Relaxed surfaces of RhBi3Mg4Rb4 (C2/m)

Miller indices refer to the conventional cell with roughly a = 13.7 Å, b = 13.8 Å, c = 8.8 Å, beta = 90.1°. A slab's termination, or an adsorbate's site, needn't be the most stable one. Unless it was free, the lattice is the bulk crystal's, which may come from another functional.

A (001) slab (6 Bi, 8 Mg, 8 Rb and 2 Rh atoms), relaxed in RPBE:
24
Lattice="9.9535 0 0 -0.0326 9.9535 0 0 0 22.1625" pbc="T T F"
Rb 1.19 1.194 7.964
Rb 6.269 1.202 8.019
Rb 1.182 6.273 8.019
Rb 6.247 6.268 7.982
Bi 3.719 3.731 9.307
Bi 8.688 3.752 9.34
Bi 3.723 8.7 9.34
Rh 8.703 8.731 9.725
Mg 8.846 1.104 11.081
Mg 3.536 1.227 11.086
Mg 1.215 3.54 11.086
Mg 6.211 3.73 11.081
Mg 3.71 6.223 11.081
Mg 8.705 6.413 11.076
Mg 6.384 8.726 11.076
Mg 1.075 8.849 11.081
Rh 1.218 1.222 12.437
Bi 6.198 1.253 12.822
Bi 1.233 6.202 12.822
Bi 6.202 6.222 12.856
Rb 8.739 3.681 14.143
Rb 3.652 8.751 14.143
Rb 3.674 3.686 14.181
Rb 8.731 8.759 14.198

A (001) slab with C added as an adsorbate (6 Bi, 1 C, 8 Mg, 8 Rb and 2 Rh atoms, net moment 1.5 μB), relaxed in RPBE with the first 16 atoms held:
25
Lattice="9.9535 0 0 -0.0326 9.9535 0 0 0 22.1625" pbc="T T F"
Rb 1.19 1.194 6.714
Rb 6.247 6.268 6.732
Rb 6.269 1.202 6.769
Rb 1.182 6.273 6.769
Bi 3.719 3.731 8.057
Bi 8.688 3.752 8.09
Bi 3.723 8.7 8.09
Rh 8.703 8.731 8.475
Mg 8.846 1.104 9.831
Mg 3.536 1.227 9.836
Mg 1.215 3.54 9.836
Mg 6.211 3.73 9.831
Mg 3.71 6.223 9.831
Mg 8.705 6.413 9.826
Mg 6.384 8.726 9.826
Mg 1.075 8.849 9.831
C 0.27 2.134 11.328
Rh 1.517 0.935 11.562
Bi 6.154 1.243 11.564
Bi 6.203 6.225 11.563
Bi 1.24 6.253 11.569
Rb 3.608 3.655 12.954
Rb 8.744 8.816 12.986
Rb 8.595 3.833 13.065
Rb 3.815 8.597 13.079

A (001) slab with C added as an adsorbate (6 Bi, 1 C, 8 Mg, 8 Rb and 2 Rh atoms), relaxed in RPBE with the first 16 atoms held:
25
Lattice="9.9535 0 0 -0.0326 9.9535 0 0 0 22.1625" pbc="T T F"
Rb 1.19 1.194 6.714
Rb 6.247 6.268 6.732
Rb 6.269 1.202 6.769
Rb 1.182 6.273 6.769
Bi 3.719 3.731 8.057
Bi 8.688 3.752 8.09
Bi 3.723 8.7 8.09
Rh 8.703 8.731 8.475
Mg 8.846 1.104 9.831
Mg 3.536 1.227 9.836
Mg 1.215 3.54 9.836
Mg 6.211 3.73 9.831
Mg 3.71 6.223 9.831
Mg 8.705 6.413 9.826
Mg 6.384 8.726 9.826
Mg 1.075 8.849 9.831
Rh 1.229 1.233 11.255
Bi 6.201 1.25 11.541
Bi 1.232 6.202 11.541
Bi 6.209 6.223 11.577
Rb 8.772 3.655 12.94
Rb 3.62 8.787 12.941
C 1.288 1.266 12.957
Rb 3.642 3.647 12.964
Rb 8.768 8.789 13.016
